Relaxed structures from a DFT study of these cases:
- W on In's site with added H near the interface of amorphous HfO2 on amorphous In3GaZn2O8
- W on In's site near the interface of amorphous HfO2 on amorphous In3GaZn2O8

They can include metastable forms and reference structures, such as a clean host or a free molecule. Learned potentials proposed many of the starting structures, and made any amorphous part.

A periodic cell (Ga10Hf40In29O160WZn20, charge +1, net moment 2 μB), relaxed in HSE06:
260
Lattice="11 0 0 0 11 0 0 0 26.6804" pbc="T T T"
O 4.34 5.793 0.328
In 1.715 9.24 0.252
O 5.035 0.05 0.53
O 3.473 8.293 0.717
Ga 0.826 4.079 0.758
O 10.505 5.399 0.932
In 9.648 1.823 0.96
Zn 5.044 1.904 1.101
O 0.41 7.789 1.122
O 7.032 5.32 1.425
Zn 6.897 7.4 1.41
O 7.418 9.672 1.458
O 8.852 7.361 1.566
In 9.583 9.409 1.789
In 1.903 0.952 1.874
O 0.588 2.587 1.917
In 4.848 9.524 1.939
O 0.666 10.237 1.868
O 1.936 5.073 1.967
In 3.651 6.54 2.107
Zn 7.191 0.443 2.22
O 3.541 2.167 2.42
Zn 5.917 4.141 2.405
In 8.887 5.279 2.359
Ga 0.721 6.459 2.404
O 9.204 0.424 2.497
O 6.426 2.297 2.516
O 9.155 3.219 2.801
O 5.378 7.636 2.757
O 3.091 10.422 2.883
Zn 3.005 3.829 3.261
O 2.101 7.372 3.268
O 4.599 5.038 3.433
O 5.753 10.726 3.521
In 1.485 9.272 3.626
O 10.481 5.983 3.667
Zn 4.182 0.85 3.815
O 10.216 9.104 3.88
Zn 7.733 2.419 3.977
In 10.971 3.359 4.012
O 0.585 1.301 4.344
O 7.887 5.632 4.26
In 9.894 0.11 4.535
In 5.763 6.568 4.644
O 1.821 3.998 4.744
In 9.219 7.394 4.683
O 7.261 8.094 4.905
O 7.971 0.672 4.989
In 6.592 9.941 5.282
O 3.421 1.339 5.472
O 3.801 6.892 5.609
O 7.049 3.085 5.707
O 9.787 3.701 5.673
O 1.796 9.375 5.666
Ga 8.082 4.647 5.862
In 1.481 1.083 6.238
In 2.563 5.268 6.191
O 4.685 9.721 6.261
O 6.29 5.502 6.354
Ga 3.295 8.48 6.364
O 9.91 7.881 6.581
O 10.605 10.973 6.556
Zn 5.461 3.598 6.809
Ga 4.211 0.416 6.851
In 7.559 1.402 6.988
Zn 0.34 9.132 6.988
O 7.3 10.341 7.221
O 5.498 1.573 7.424
O 3.798 4.238 7.453
O 8.766 5.29 7.506
O 0.993 5.461 7.493
In 10.549 3.926 7.682
O 2.707 0.267 7.889
O 0.805 2.187 7.939
Ga 9.185 7.003 7.974
O 2.673 8.113 8.048
O 9.021 2.295 8.093
Zn 6.449 6.003 8.177
In 10.276 0.572 8.555
O 7.537 7.499 8.787
O 6.285 4.149 8.869
Zn 1.526 6.695 8.921
O 0.43 9.699 8.921
In 6.919 9.584 9.071
Zn 5.336 1.206 9.42
Zn 2.112 1.846 9.369
O 10.471 7.048 9.354
In 2.626 9.718 9.43
In 4.264 4.399 9.49
O 7.2 1.272 9.73
O 8.92 10.057 9.664
O 4.881 10.263 9.665
In 7.976 3.35 9.767
O 10 4.214 9.8
O 3.953 2.4 9.895
O 5.116 6.527 9.959
O 2.717 5.614 10.217
Ga 10.273 8.845 10.186
O 10.361 1.131 10.525
O 1.947 7.957 10.674
O 2.355 0.311 10.755
Ga 9.778 5.871 10.792
In 6.984 7.059 11.054
In 8.418 0.566 11.236
O 1.616 2.886 11.151
O 7.979 5.259 11.171
W 3.74 7.133 11.204
O 6.679 9.098 11.168
O 9.113 7.649 11.307
In 10.585 2.97 11.587
Ga 5.16 10.058 11.641
Zn 0.741 0.322 11.784
O 8.487 2.684 11.778
In 3.576 1.853 11.938
O 10.898 9.524 11.907
O 3.739 8.927 12.042
O 4.018 3.981 12.146
In 2.028 4.71 12.066
O 10.885 5.213 12.144
O 5.453 0.831 12.224
O 5.362 6.743 12.533
In 1.423 8.33 12.774
Zn 8.024 4.201 12.918
O 2.662 6.58 13.017
O 8.194 10.67 13.048
O 10.877 1.446 13.13
In 9.173 8.756 13.091
Ga 4.919 5.074 13.277
O 2.663 0.957 13.578
O 6.369 4.116 13.803
O 10.761 7.484 13.799
O 5.349 9.878 13.795
O 1.238 3.91 13.924
O 7.756 7.63 14.012
Zn 5.904 8.029 14.006
Hf 6.421 0.461 14.268
Zn 3.451 10.32 14.342
O 9.217 4.56 14.395
Hf 10.983 5.56 14.351
Zn 9.825 0.704 14.68
Hf 1.228 1.999 14.677
O 2.264 8.733 14.677
O 4.309 5.317 15.017
O 5.218 1.932 15.108
O 8.125 0.452 15.405
Hf 3.169 7.027 15.425
O 0.529 10.931 15.383
O 10.477 2.424 15.634
Zn 8.283 6.71 15.575
O 4.94 7.987 15.697
Hf 5.825 3.909 15.787
O 1.494 5.928 15.775
O 2.478 2.36 16.23
O 10.018 5.945 16.216
O 5.931 10.82 16.244
O 3.167 10.697 16.292
O 7.495 2.812 16.371
Hf 9.284 3.841 16.424
O 6.938 5.471 16.391
Hf 1.403 9.743 16.692
Hf 4.363 1.212 16.87
O 7.678 7.967 17.044
Hf 5.85 8.961 17.23
Hf 7.801 0.923 17.333
O 4.66 3.404 17.348
O 2.526 7.816 17.276
O 10.832 8.288 17.376
O 0.165 4.125 17.572
Hf 0.649 6.394 17.621
O 9.493 10.702 17.674
Hf 2.049 3.321 17.906
O 9.273 2.107 18.223
O 8.663 4.676 18.189
Hf 9.078 8.822 18.344
O 5.968 1.294 18.352
Hf 7.105 6.033 18.356
O 5.353 7.42 18.452
O 4.524 9.921 18.542
O 7.251 10.036 18.546
O 1.315 10.694 18.473
O 3.383 1.894 18.686
O 2.193 5.198 18.691
O 0.919 2.16 19.121
Hf 10.511 0.59 19.228
O 6.003 4.819 19.324
Hf 10.072 3.703 19.426
Hf 3.664 8.172 19.432
Hf 5.259 3.012 19.465
O 10.711 5.902 19.489
O 8.374 7.209 19.493
O 1.551 7.754 19.775
O 10.049 9.508 19.995
Hf 2.518 0.701 20.108
Hf 5.917 10.724 20.051
O 6.841 2.46 20.53
Hf 1.555 5.808 20.627
O 4.531 1.057 20.742
O 9.848 1.97 20.69
O 8.724 4.524 20.712
O 3.659 6.56 20.651
O 2.74 9.746 20.764
O 5.086 9.047 20.923
O 0.653 0.214 21.002
O 0.497 4.022 21.027
Hf 9.322 6.359 21.137
O 4.313 3.707 21.159
Hf 0.729 9.099 21.199
O 7.34 10.658 21.401
O 2.313 1.952 21.727
O 0.125 6.998 21.876
Hf 7.512 3.512 22.007
Hf 0.328 2.175 22.076
O 8.064 7.617 22.1
Hf 4.405 5.508 22.242
O 6.423 5.225 22.394
O 2.271 5.655 22.529
Hf 3.913 9.163 22.617
Hf 4.169 2.172 22.665
Hf 8.229 9.53 22.668
O 1.977 8.578 22.833
O 10.242 9.417 22.798
O 4.217 0.06 23.13
O 8.87 5.361 23.067
O 6.211 2.38 23.268
O 8.914 2.624 23.281
O 4.801 7.389 23.278
O 4.046 4.066 23.646
O 0.605 0.698 23.715
O 0.436 3.273 23.816
Hf 7.281 6.592 23.799
Hf 1.357 6.877 23.819
O 7.298 8.649 24.264
O 8.627 10.916 24.258
O 3.221 1.849 24.573
Hf 9.724 4.231 24.557
Hf 7.551 1.711 24.672
Hf 10.528 10.266 24.687
O 6.15 0.205 24.945
O 10.947 5.924 24.915
O 3.759 9.222 24.851
O 5.771 5.824 25.003
O 2.817 6.317 25.042
Hf 1.172 1.925 25.249
O 0.596 8.518 25.238
Hf 4.138 0.138 25.266
O 8.042 3.515 25.481
O 8.435 6.244 25.476
Hf 3.845 4.354 25.612
Hf 4.498 7.405 25.585
Hf 7.311 9.896 26.06
O 10.851 0.597 26.186
O 10.596 3.139 26.21
O 9.312 9.16 26.218
O 2.165 3.518 26.294
Zn 6.769 4.7 26.298
O 5.27 3.22 26.421
Hf 10.036 7.121 26.367
O 2.374 0.294 26.489
O 7.956 0.973 26.643
O 6.045 8.322 26.55

A periodic cell (Ga10HHf40In29O160WZn20, charge +4), relaxed in r2SCAN:
261
Lattice="11 0 0 0 11 0 0 0 26.6804" pbc="T T T"
O 7.905 0.978 0
In 1.717 9.261 0.266
O 4.342 5.753 0.356
O 5.063 0.041 0.531
O 3.457 8.267 0.749
Ga 0.828 4.106 0.757
In 9.624 1.855 0.947
O 10.507 5.42 0.934
Zn 5.01 1.915 1.047
O 0.4 7.807 1.161
O 6.978 5.325 1.431
Zn 6.891 7.405 1.422
O 7.396 9.652 1.484
O 8.841 7.357 1.613
In 9.577 9.415 1.789
In 1.854 0.977 1.927
O 0.554 2.638 1.928
In 4.848 9.511 1.941
O 0.655 10.247 1.894
O 1.926 5.067 2.013
Zn 7.17 0.468 2.124
In 3.634 6.524 2.13
In 8.857 5.28 2.318
O 3.522 2.197 2.37
Zn 5.865 4.14 2.405
Ga 0.707 6.462 2.426
O 9.188 0.435 2.472
O 6.343 2.286 2.501
O 9.101 3.222 2.766
O 5.376 7.623 2.786
O 3.104 10.439 2.901
Zn 2.976 3.808 3.277
O 2.087 7.336 3.349
O 4.569 5.013 3.497
O 5.762 10.733 3.514
In 1.502 9.269 3.629
Zn 4.239 0.91 3.727
O 10.49 5.893 3.693
Zn 7.702 2.39 3.887
O 10.224 9.098 3.902
In 10.934 3.432 3.954
O 7.879 5.648 4.24
O 0.609 1.325 4.258
In 9.913 0.138 4.479
In 5.77 6.562 4.637
In 9.216 7.386 4.659
O 1.808 3.889 4.807
O 7.981 0.692 4.929
O 7.257 8.066 5.019
In 6.62 9.954 5.24
O 3.443 1.465 5.373
O 7.019 3.087 5.608
O 3.826 6.896 5.648
O 9.763 3.654 5.678
O 1.822 9.38 5.69
Ga 8.087 4.622 5.795
In 2.551 5.283 6.128
In 1.475 1.285 6.158
O 6.267 5.431 6.339
Ga 3.303 8.485 6.364
O 4.699 9.763 6.351
O 10.627 0.065 6.528
Zn 5.373 3.595 6.594
O 9.938 7.895 6.573
Ga 4.19 0.529 6.73
In 7.61 1.45 6.885
Zn 0.3 9.214 6.898
O 7.421 10.377 7.153
O 5.527 1.631 7.342
O 3.755 4.168 7.407
O 8.738 5.303 7.488
O 0.974 5.475 7.454
In 10.519 3.939 7.683
O 2.706 0.378 7.824
O 0.793 2.241 7.948
Ga 9.279 6.991 7.968
O 8.98 2.331 8.132
Zn 6.673 5.923 8.102
O 2.771 8.095 8.105
H 4.882 9.872 8.107
In 10.289 0.609 8.536
Zn 1.537 6.7 8.822
O 7.619 7.454 8.836
O 0.459 9.686 8.878
O 6.277 4.254 9.022
In 7.116 9.563 8.977
O 4.97 10.132 9.056
Zn 5.383 1.188 9.274
Zn 2.126 1.846 9.326
In 2.573 9.787 9.316
In 4.245 4.326 9.422
O 10.55 7.037 9.373
O 9.016 10.069 9.668
O 7.187 1.18 9.766
In 7.947 3.315 9.815
O 9.99 4.218 9.832
O 3.994 2.315 9.871
O 5.058 6.802 10.015
O 2.79 5.664 10.18
Ga 10.327 8.838 10.181
O 10.398 1.118 10.534
O 2.409 0.268 10.74
O 1.993 7.952 10.727
Ga 9.794 5.865 10.812
O 1.625 2.83 11.099
In 7.043 7.089 11.1
O 6.769 9.166 11.064
O 7.988 5.268 11.242
W 3.725 7.196 11.185
In 8.461 0.539 11.276
O 9.159 7.659 11.315
O 4.04 8.958 11.517
In 10.574 2.945 11.611
Zn 0.799 0.322 11.803
O 8.471 2.658 11.807
In 3.624 1.815 11.92
O 10.925 9.522 11.909
Ga 5.476 10.07 11.937
In 2.019 4.626 12.022
O 4.039 3.981 12.089
O 10.947 5.249 12.153
O 5.529 0.866 12.282
O 5.291 6.757 12.516
O 2.807 6.516 12.758
In 1.329 8.257 12.809
Zn 7.995 4.181 12.957
O 10.867 1.404 13.141
In 9.165 8.749 13.129
O 8.127 10.607 13.075
Ga 4.886 5.051 13.304
O 2.662 0.923 13.546
O 6.34 4.121 13.843
O 10.733 7.454 13.843
O 5.327 9.808 13.794
O 1.26 3.877 13.913
O 7.738 7.503 13.933
Zn 5.925 7.941 14.131
Hf 6.415 0.485 14.397
O 9.243 4.46 14.392
Hf 10.972 5.504 14.378
Zn 3.405 10.351 14.42
O 2.478 8.605 14.48
Zn 9.852 0.644 14.742
Hf 1.227 1.973 14.7
O 4.273 5.337 15.03
O 5.18 1.926 15.154
O 8.134 0.463 15.446
O 0.553 10.835 15.352
Zn 8.261 6.708 15.607
Hf 3.209 7.054 15.582
O 10.499 2.366 15.667
O 1.489 5.967 15.74
O 4.99 7.99 15.773
Hf 5.795 3.918 15.85
O 9.988 5.925 16.201
O 5.886 10.783 16.233
O 2.462 2.308 16.251
O 3.127 10.642 16.323
O 7.471 2.815 16.379
Hf 9.284 3.807 16.449
O 6.884 5.505 16.41
Hf 1.336 9.758 16.84
Hf 4.321 1.171 16.934
O 7.704 7.999 17.035
O 2.509 7.887 17.307
Hf 5.879 8.975 17.317
Hf 7.821 0.949 17.398
O 4.578 3.432 17.373
O 10.822 8.278 17.402
O 0.174 4.133 17.551
Hf 0.61 6.359 17.637
O 9.536 10.727 17.692
Hf 2.07 3.328 17.926
O 9.258 2.145 18.233
O 8.667 4.7 18.172
O 5.961 1.316 18.342
Hf 7.111 6.042 18.392
Hf 9.084 8.842 18.386
O 5.356 7.442 18.503
O 1.3 10.729 18.539
O 4.531 9.979 18.564
O 7.272 10.079 18.573
O 3.367 1.87 18.713
O 2.184 5.231 18.672
O 0.904 2.2 19.146
Hf 10.492 0.625 19.298
O 6.003 4.821 19.332
Hf 5.243 3.026 19.497
Hf 10.081 3.744 19.453
O 10.704 5.926 19.482
O 8.37 7.236 19.511
Hf 3.672 8.227 19.51
O 1.563 7.8 19.812
O 10.045 9.539 20.027
Hf 5.926 10.782 20.109
Hf 2.51 0.741 20.192
O 6.841 2.444 20.524
Hf 1.56 5.843 20.648
O 9.817 2.02 20.713
O 8.694 4.56 20.693
O 3.67 6.578 20.657
O 4.527 1.095 20.782
O 2.737 9.788 20.813
O 0.478 4.065 21.05
O 5.091 9.093 20.957
O 0.629 0.249 21.053
O 4.294 3.731 21.161
Hf 9.312 6.384 21.18
Hf 0.721 9.123 21.252
O 7.365 10.704 21.427
O 2.293 2.001 21.775
O 0.124 7.021 21.882
Hf 7.528 3.507 22.007
Hf 0.297 2.209 22.131
O 8.042 7.638 22.112
Hf 4.418 5.532 22.258
O 6.43 5.22 22.4
O 2.275 5.682 22.538
Hf 4.163 2.207 22.703
Hf 3.907 9.184 22.673
Hf 8.22 9.549 22.702
O 10.232 9.424 22.828
O 1.972 8.6 22.872
O 8.877 5.38 23.075
O 4.189 0.088 23.154
O 6.212 2.398 23.265
O 8.933 2.635 23.289
O 4.805 7.401 23.298
O 4.04 4.094 23.648
O 0.594 0.719 23.743
O 0.459 3.311 23.843
Hf 7.271 6.601 23.821
Hf 1.357 6.884 23.849
O 7.277 8.659 24.29
O 8.62 10.938 24.288
O 3.227 1.892 24.606
Hf 9.728 4.243 24.573
Hf 7.529 1.726 24.694
Hf 10.516 10.282 24.72
O 6.138 0.21 24.934
O 10.941 5.936 24.93
O 3.755 9.229 24.888
O 5.763 5.822 25.014
O 2.804 6.314 25.072
Hf 4.13 0.158 25.287
Hf 1.176 1.933 25.282
O 0.58 8.521 25.264
O 8.056 3.519 25.513
O 8.425 6.259 25.502
Hf 3.85 4.331 25.621
Hf 4.486 7.391 25.61
Hf 7.277 9.897 26.075
O 10.843 0.605 26.224
O 10.602 3.156 26.212
O 9.287 9.168 26.236
O 5.312 3.177 26.344
O 2.174 3.521 26.328
Zn 6.766 4.702 26.302
Hf 10.039 7.138 26.371
O 2.374 0.32 26.512
O 6.022 8.316 26.579

A periodic cell (Ga10HHf40In29O160WZn20), relaxed in r2SCAN:
261
Lattice="11 0 0 0 11 0 0 0 26.6804" pbc="T T T"
In 1.732 9.239 0.243
O 4.349 5.737 0.313
O 5.081 0.008 0.473
Ga 0.824 4.086 0.741
O 3.484 8.251 0.699
O 10.487 5.384 0.887
In 9.62 1.827 0.958
Zn 5.084 1.872 1.073
O 0.427 7.763 1.11
O 7.004 5.286 1.411
Zn 6.896 7.361 1.395
O 8.845 7.34 1.528
O 7.39 9.667 1.461
In 9.58 9.39 1.78
O 0.665 10.23 1.83
In 1.887 0.963 1.911
O 0.573 2.599 1.888
In 4.875 9.505 1.927
O 1.94 5.064 1.957
In 3.661 6.505 2.105
Zn 7.211 0.402 2.319
In 8.884 5.265 2.333
O 3.571 2.167 2.384
Ga 0.739 6.454 2.417
O 9.212 0.401 2.484
O 6.432 2.261 2.491
Zn 5.939 4.11 2.473
O 5.4 7.609 2.738
O 9.138 3.195 2.756
O 3.121 10.421 2.838
Zn 3.019 3.798 3.274
O 2.118 7.358 3.295
O 4.597 5.016 3.454
O 5.754 10.693 3.539
In 1.494 9.281 3.6
O 10.499 5.92 3.66
Zn 4.209 0.853 3.798
O 10.239 9.058 3.852
Zn 7.757 2.411 3.954
In 10.973 3.351 3.99
O 7.874 5.614 4.221
O 0.631 1.266 4.272
In 9.922 0.07 4.544
In 5.771 6.573 4.645
O 1.829 3.965 4.746
In 9.257 7.366 4.709
O 7.985 0.669 4.956
O 7.292 8.065 4.954
In 6.619 9.925 5.311
O 3.478 1.355 5.464
O 3.818 6.916 5.621
O 1.862 9.535 5.617
O 7.026 3.077 5.655
O 9.766 3.679 5.658
Ga 8.077 4.635 5.827
In 1.514 1.042 6.198
In 2.551 5.285 6.171
O 6.283 5.461 6.34
Ga 3.286 8.517 6.316
O 4.73 9.697 6.365
O 9.991 7.904 6.598
O 10.643 10.934 6.558
Zn 5.419 3.589 6.733
Ga 4.251 0.428 6.855
In 7.589 1.427 6.954
Zn 0.476 9.098 7.043
O 7.381 10.355 7.229
O 5.525 1.605 7.429
O 3.776 4.219 7.442
O 8.754 5.321 7.492
O 0.985 5.441 7.51
In 10.552 3.905 7.671
O 2.752 0.287 7.916
O 0.82 2.167 7.928
O 2.366 8.181 7.901
Ga 9.219 7.035 7.972
O 9.031 2.326 8.104
Zn 6.624 5.934 8.138
In 10.273 0.572 8.542
O 7.555 7.488 8.835
O 6.302 4.148 8.87
Zn 1.471 6.695 8.911
O 0.438 9.751 9.001
In 6.93 9.594 9.067
Zn 2.137 1.847 9.335
Zn 5.368 1.272 9.401
O 10.485 7.059 9.377
In 2.615 9.733 9.422
In 4.278 4.41 9.462
H 3.911 8.125 9.735
O 8.92 10.054 9.697
O 4.936 10.35 9.709
O 7.22 1.279 9.753
In 7.981 3.343 9.789
O 10.016 4.229 9.824
O 3.954 2.415 9.905
O 5.161 6.45 10.111
O 2.751 5.716 10.249
Ga 10.279 8.86 10.219
O 10.372 1.14 10.532
O 2.385 0.314 10.794
Ga 9.788 5.875 10.806
O 1.87 7.956 10.759
O 1.625 2.909 11.145
In 7.029 7.073 11.117
O 7.988 5.252 11.216
W 3.762 7.217 11.16
O 6.73 9.118 11.223
In 8.435 0.556 11.259
O 9.145 7.646 11.352
In 10.584 2.97 11.589
Ga 5.245 10.146 11.635
Zn 0.748 0.317 11.776
O 8.487 2.675 11.827
In 3.572 1.872 11.944
O 3.838 8.904 11.935
O 10.855 9.558 11.967
In 2.009 4.72 12.086
O 4.007 4.014 12.158
O 10.893 5.251 12.184
O 5.492 0.904 12.28
O 5.291 6.775 12.567
In 1.341 8.296 12.809
Zn 8.005 4.19 12.937
O 2.685 6.581 12.98
O 10.874 1.435 13.134
In 9.137 8.778 13.132
O 8.178 10.7 13.109
Ga 4.898 5.088 13.309
O 2.66 0.977 13.606
O 6.355 4.143 13.84
O 5.297 9.892 13.757
O 10.713 7.489 13.88
O 1.219 3.908 13.958
O 7.706 7.577 13.977
Zn 5.878 8.059 14.015
Hf 6.392 0.481 14.287
O 9.188 4.557 14.42
Hf 10.955 5.553 14.382
Zn 3.424 10.35 14.358
Zn 9.785 0.681 14.641
O 2.285 8.729 14.65
Hf 1.194 1.996 14.689
O 5.191 1.949 15.136
O 4.275 5.318 15.051
O 8.101 0.475 15.436
Hf 3.168 7.037 15.449
O 0.491 10.906 15.376
O 10.436 2.398 15.642
Zn 8.258 6.695 15.565
O 4.936 8.001 15.704
Hf 5.792 3.917 15.82
O 1.479 5.95 15.781
O 2.455 2.342 16.239
O 9.988 5.946 16.245
O 5.883 10.8 16.223
O 3.133 10.687 16.298
O 7.464 2.829 16.399
Hf 9.267 3.833 16.435
O 6.9 5.492 16.403
Hf 1.364 9.746 16.704
Hf 4.332 1.192 16.882
O 7.678 7.985 17.017
Hf 5.85 8.966 17.237
O 2.537 7.829 17.293
Hf 7.797 0.938 17.356
O 4.595 3.435 17.372
O 10.827 8.29 17.373
O 0.167 4.122 17.564
Hf 0.639 6.393 17.64
O 9.499 10.707 17.671
Hf 2.061 3.324 17.912
O 9.262 2.115 18.227
O 8.645 4.674 18.194
O 5.948 1.301 18.335
Hf 9.071 8.825 18.336
Hf 7.094 6.037 18.365
O 5.344 7.424 18.453
O 4.511 9.939 18.534
O 7.248 10.049 18.544
O 1.3 10.691 18.477
O 3.368 1.869 18.688
O 2.192 5.21 18.691
O 0.909 2.162 19.12
Hf 10.501 0.591 19.237
O 5.989 4.828 19.336
Hf 10.073 3.707 19.427
Hf 3.634 8.182 19.409
Hf 5.242 3.016 19.465
O 10.695 5.896 19.482
O 8.367 7.217 19.484
O 1.521 7.752 19.754
O 10.032 9.506 19.995
Hf 2.509 0.698 20.123
Hf 5.914 10.736 20.059
O 6.843 2.46 20.502
Hf 1.547 5.806 20.632
O 3.65 6.585 20.645
O 4.529 1.069 20.742
O 9.83 1.972 20.691
O 8.714 4.527 20.698
O 2.733 9.737 20.748
O 5.095 9.062 20.918
O 0.639 0.206 21.008
O 0.491 4.024 21.027
O 4.277 3.714 21.133
Hf 9.31 6.361 21.144
Hf 0.715 9.093 21.203
O 7.351 10.686 21.392
O 2.296 1.956 21.725
O 0.118 6.995 21.867
Hf 7.518 3.503 21.995
Hf 0.306 2.17 22.094
O 8.043 7.621 22.08
Hf 4.41 5.515 22.226
O 6.423 5.213 22.372
O 2.27 5.655 22.522
Hf 3.913 9.152 22.613
Hf 4.158 2.178 22.66
Hf 8.224 9.534 22.661
O 1.975 8.576 22.823
O 10.239 9.402 22.789
O 4.186 0.057 23.106
O 8.871 5.365 23.052
O 6.202 2.378 23.23
O 8.932 2.617 23.257
O 4.812 7.378 23.264
O 4.044 4.074 23.62
O 0.6 0.693 23.708
O 0.452 3.281 23.806
Hf 7.273 6.594 23.8
Hf 1.357 6.874 23.827
O 7.285 8.655 24.25
O 8.633 10.928 24.227
Hf 9.729 4.226 24.549
O 3.223 1.866 24.553
Hf 7.54 1.704 24.657
Hf 10.514 10.259 24.692
O 3.768 9.209 24.844
O 6.144 0.194 24.881
O 10.945 5.914 24.897
O 5.771 5.798 24.986
O 2.811 6.307 25.036
Hf 4.134 0.138 25.249
O 0.589 8.507 25.225
Hf 1.169 1.909 25.258
O 8.031 3.522 25.449
O 8.43 6.252 25.458
Hf 3.857 4.306 25.597
Hf 4.498 7.378 25.587
Hf 7.277 9.908 26.067
O 10.844 0.581 26.182
O 10.589 3.123 26.179
O 9.287 9.16 26.198
O 5.294 3.132 26.322
O 2.162 3.512 26.28
Zn 6.746 4.665 26.299
Hf 10.036 7.119 26.354
O 2.383 0.31 26.465
O 6.057 8.284 26.532
O 7.942 0.967 26.601
